Relaxed structures: R3m ZrCl2(0001) on Fd-3m Ge(100)

5 cells of ZrCl2(0001) on 3 of Ge(100), with [10-10] along [001]; the film is strained by +0.2% and −3.6% in the plane and +1.2% along its normal. The learned potential PET-MAD placed the film on the substrate, for up to three pairs of terminations. DFT then relaxed up to 6 Å on each side of the interface, with the rest of the substrate held and the rest of the film rigid, and the same atoms of each slab alone.

The interface (40 Cl, 48 Ge, 6 H and 20 Zr atoms), relaxed in r2SCAN+rVV10:
114
Lattice="4.0008 4.0008 0 -8.0016 4.0008 0 0 0 61.44" pbc="T T F"
H -2.807 2.016 6.612
H -1.188 2.007 6.617
H 1.194 2.016 6.612
H -5.189 6.008 6.617
H -2.807 6.016 6.612
H -1.188 6.008 6.617
Ge -3.996 2.009 7.556
Ge 0.005 2.009 7.556
Ge -3.996 6.01 7.556
Ge 0.003 0.008 8.934
Ge -3.997 4.009 8.934
Ge 0.003 4.009 8.934
Ge -5.998 4.005 10.343
Ge -1.997 4.005 10.343
Ge 2.004 4.005 10.343
Ge -2 2.005 11.764
Ge 2.001 2.005 11.764
Ge -2 6.005 11.764
Ge -4.001 2 13.18
Ge 0 2 13.18
Ge -4.001 6.001 13.18
Ge 0 0 14.595
Ge -4.001 4.001 14.595
Ge 0 4.001 14.595
Ge -6.001 4.001 16.009
Ge -2 4.001 16.009
Ge 2 4.001 16.009
Ge -2 2 17.424
Ge 2 2 17.424
Ge -2 6.001 17.424
Ge -4.001 2 18.838
Ge 0 2 18.838
Ge -4.001 6.001 18.838
Ge 0 0 20.253
Ge -4.001 4.001 20.253
Ge 0 4.001 20.253
Ge -6.001 4.001 21.667
Ge -2 4.001 21.667
Ge 2 4.001 21.667
Ge -2 2 23.082
Ge 2 2 23.082
Ge -2 6.001 23.082
Ge 0.005 2.047 24.495
Ge 0.001 5.949 24.478
Ge -4.01 5.992 24.524
Ge -0.015 0.055 25.897
Ge -4.05 3.919 25.884
Ge -0.002 4.009 25.989
Ge -2.086 3.925 27.386
Ge 2.018 4.031 27.413
Ge -5.994 4.113 27.364
Ge -2.998 6.044 28.224
Ge -1.13 2.003 28.626
Ge -5.484 6.044 28.899
Cl -2.516 1.988 31.807
Cl 0.68 2.797 31.837
Cl -4.914 4.381 31.833
Cl -1.717 5.194 31.804
Cl -4.111 7.601 31.822
Zr -4.375 2.537 33.557
Zr -1.173 3.336 33.554
Zr 2.032 4.135 33.557
Zr -6.771 4.941 33.56
Zr -3.573 5.737 33.554
Cl -2.517 1.991 35.291
Cl 0.683 2.795 35.295
Cl -4.915 4.392 35.294
Cl -1.718 5.191 35.29
Cl -4.115 7.593 35.294
Cl -0.681 1.417 38.337
Cl -3.082 3.818 38.337
Cl 0.119 4.618 38.337
Cl -5.482 6.218 38.337
Cl -2.282 7.019 38.337
Zr -2.536 1.962 40.076
Zr 0.665 2.762 40.076
Zr -4.937 4.362 40.076
Zr -1.736 5.162 40.076
Zr -4.136 7.563 40.076
Cl -0.681 1.416 41.813
Cl -3.082 3.817 41.813
Cl 0.119 4.617 41.813
Cl -5.482 6.217 41.813
Cl -2.282 7.017 41.813
Cl -4.415 2.484 44.887
Cl -1.215 3.284 44.887
Cl 1.986 4.085 44.887
Cl -6.816 4.885 44.887
Cl -3.615 5.685 44.887
Zr -0.669 1.428 46.626
Zr -3.069 3.829 46.626
Zr 0.131 4.629 46.626
Zr -5.47 6.229 46.626
Zr -2.269 7.029 46.626
Cl -4.415 2.483 48.362
Cl -1.215 3.283 48.362
Cl 1.986 4.083 48.362
Cl -6.816 4.883 48.362
Cl -3.615 5.684 48.362
Cl -2.576 1.922 51.376
Cl 0.625 2.722 51.376
Cl -4.976 4.323 51.376
Cl -1.776 5.123 51.376
Cl -4.176 7.523 51.376
Zr -4.432 2.466 53.114
Zr -1.231 3.266 53.114
Zr 1.969 4.066 53.114
Zr -6.833 4.866 53.114
Zr -3.632 5.666 53.114
Cl -2.578 1.918 54.854
Cl 0.623 2.718 54.854
Cl -4.978 4.318 54.854
Cl -1.777 5.118 54.854
Cl -4.178 7.519 54.854

The strained slab of R3m ZrCl2(0001) alone (40 Cl and 20 Zr atoms), relaxed in r2SCAN+rVV10:
60
Lattice="4.0008 4.0008 0 -8.0016 4.0008 0 0 0 38.4" pbc="T T F"
Cl -2.515 1.98 7.696
Cl 0.687 2.78 7.697
Cl -4.915 4.381 7.697
Cl -1.715 5.181 7.696
Cl -4.115 7.581 7.696
Zr -4.369 2.529 9.439
Zr -1.168 3.329 9.438
Zr 2.032 4.13 9.439
Zr -6.77 4.929 9.439
Zr -3.569 5.73 9.439
Cl -2.514 1.984 11.181
Cl 0.687 2.784 11.18
Cl -4.915 4.385 11.181
Cl -1.714 5.184 11.181
Cl -4.115 7.585 11.181
Cl -0.671 1.417 14.187
Cl -3.071 3.818 14.187
Cl 0.129 4.618 14.187
Cl -5.472 6.218 14.187
Cl -2.271 7.018 14.187
Zr -2.525 1.961 15.926
Zr 0.675 2.762 15.926
Zr -4.926 4.362 15.926
Zr -1.725 5.162 15.926
Zr -4.126 7.563 15.926
Cl -0.671 1.416 17.663
Cl -3.071 3.816 17.663
Cl 0.13 4.617 17.663
Cl -5.472 6.217 17.663
Cl -2.271 7.017 17.663
Cl -4.405 2.484 20.736
Cl -1.204 3.284 20.736
Cl 1.997 4.084 20.736
Cl -6.805 4.885 20.736
Cl -3.605 5.685 20.736
Zr -0.658 1.428 22.475
Zr -3.059 3.828 22.475
Zr 0.142 4.629 22.475
Zr -5.459 6.229 22.475
Zr -2.259 7.029 22.475
Cl -4.405 2.483 24.212
Cl -1.204 3.283 24.212
Cl 1.997 4.083 24.212
Cl -6.805 4.883 24.212
Cl -3.604 5.683 24.212
Cl -2.565 1.922 27.226
Cl 0.635 2.722 27.226
Cl -4.966 4.322 27.226
Cl -1.765 5.122 27.226
Cl -4.165 7.523 27.226
Zr -4.421 2.465 28.963
Zr -1.221 3.266 28.963
Zr 1.98 4.066 28.963
Zr -6.822 4.866 28.963
Zr -3.621 5.666 28.963
Cl -2.567 1.917 30.704
Cl 0.634 2.718 30.704
Cl -4.967 4.318 30.704
Cl -1.767 5.118 30.704
Cl -4.167 7.519 30.704
